Relaxed crystal structures

Ca2MnN3 (Cmce), relaxed in r2SCAN:
{"group": "Cmce", "cell": {"a": 5.404, "b": 10.38, "c": 11.543}, "sites": [["Ca", "8f", 0, 0.049, 0.1455], ["Ca", "8f", 0, 0.1388, 0.5764], ["Mn", "8f", 0, 0.2482, 0.3384], ["N", "8e", 0.25, 0.2964, 0.25], ["N", "8f", 0, 0.0833, 0.3643], ["N", "8f", 0, 0.1567, 0.9619]]}

Gd2NBr3 (P-1), relaxed in r2SCAN:
{"group": "P-1", "cell": {"a": 8.351, "b": 8.395, "c": 10.352, "alpha": 106.63, "beta": 104.44, "gamma": 98.97}, "sites": [["Gd", "2i", 0.0757, 0.4212, 0.3604], ["Gd", "2i", 0.1968, 0.2601, 0.6784], ["Gd", "2i", 0.347, 0.5777, 0.06], ["Gd", "2i", 0.3997, 0.6612, 0.7309], ["N", "2i", 0.1505, 0.4773, 0.5955], ["N", "2i", 0.4009, 0.4733, 0.8529], ["Br", "2i", 0.0345, 0.6403, 0.1715], ["Br", "2i", 0.0749, 0.0743, 0.3693], ["Br", "2i", 0.2167, 0.8125, 0.9087], ["Br", "2i", 0.2335, 0.2629, 0.1218], ["Br", "2i", 0.4213, 0.6609, 0.4436], ["Br", "2i", 0.4521, 0.0628, 0.7491]]}

Gd2NCl3 (P-1), relaxed in r2SCAN:
{"group": "P-1", "cell": {"a": 8.014, "b": 7.944, "c": 10.021, "alpha": 106.96, "beta": 103.2, "gamma": 98.92}, "sites": [["Gd", "2i", 0.0723, 0.4119, 0.3508], ["Gd", "2i", 0.199, 0.2463, 0.6758], ["Gd", "2i", 0.3382, 0.5858, 0.0607], ["Gd", "2i", 0.4137, 0.6654, 0.725], ["N", "2i", 0.155, 0.4751, 0.5922], ["N", "2i", 0.4038, 0.4699, 0.8519], ["Cl", "2i", 0.0277, 0.635, 0.1706], ["Cl", "2i", 0.0756, 0.0688, 0.3691], ["Cl", "2i", 0.2247, 0.8155, 0.9025], ["Cl", "2i", 0.2285, 0.2653, 0.1187], ["Cl", "2i", 0.4181, 0.6449, 0.4297], ["Cl", "2i", 0.4612, 0.0542, 0.7438]]}

Gd3N2Se (P-3m1), relaxed in r2SCAN:
{"group": "P-3m1", "cell": {"a": 3.646, "c": 9.443}, "sites": [["Gd", "1a", 0, 0, 0], ["Gd", "2d", "1/3", "2/3", 0.2864], ["N", "2d", "1/3", "2/3", 0.8436], ["Se", "1b", 0, 0, 0.5]]}

Gd4N2Se3 (C2/m), relaxed in r2SCAN:
{"group": "C2/m", "cell": {"a": 13.446, "b": 3.976, "c": 10.41, "beta": 130.22}, "sites": [["Gd", "4i", 0.2461, 0, 0.3612], ["Gd", "4i", 0.442, 0, 0.1501], ["N", "4i", 0.351, 0, 0.6384], ["Se", "2a", 0, 0, 0], ["Se", "4i", 0.1635, 0, 0.7699]]}

Mn(NO3)2 (Pa-3), relaxed in r2SCAN:
{"group": "Pa-3", "cell": {"a": 7.653}, "sites": [["Mn", "4a", 0, 0, 0], ["N", "8c", 0.326, 0.326, 0.326], ["O", "24d", 0.0545, 0.7151, 0.3177]]}

Mn(NO3)2 (Pa-3), relaxed in r2SCAN+U:
{"group": "Pa-3", "cell": {"a": 7.664}, "sites": [["Mn", "4a", 0, 0, 0], ["N", "8c", 0.3269, 0.3269, 0.3269], ["O", "24d", 0.0534, 0.7168, 0.3172]]}

Gd4N2S3 (C2/m), relaxed in r2SCAN:
{"group": "C2/m", "cell": {"a": 13.08, "b": 3.879, "c": 10.012, "beta": 129}, "sites": [["Gd", "4i", 0.2437, 0, 0.353], ["Gd", "4i", 0.437, 0, 0.1445], ["N", "4i", 0.3547, 0, 0.6396], ["S", "2a", 0, 0, 0], ["S", "4i", 0.1698, 0, 0.7803]]}

Lu4N2S3 (C2/m), relaxed in r2SCAN:
{"group": "C2/m", "cell": {"a": 12.566, "b": 3.72, "c": 9.575, "beta": 127.73}, "sites": [["Lu", "4i", 0.237, 0, 0.3508], ["Lu", "4i", 0.4365, 0, 0.1471], ["N", "4i", 0.3586, 0, 0.6368], ["S", "2a", 0, 0, 0], ["S", "4i", 0.1753, 0, 0.784]]}
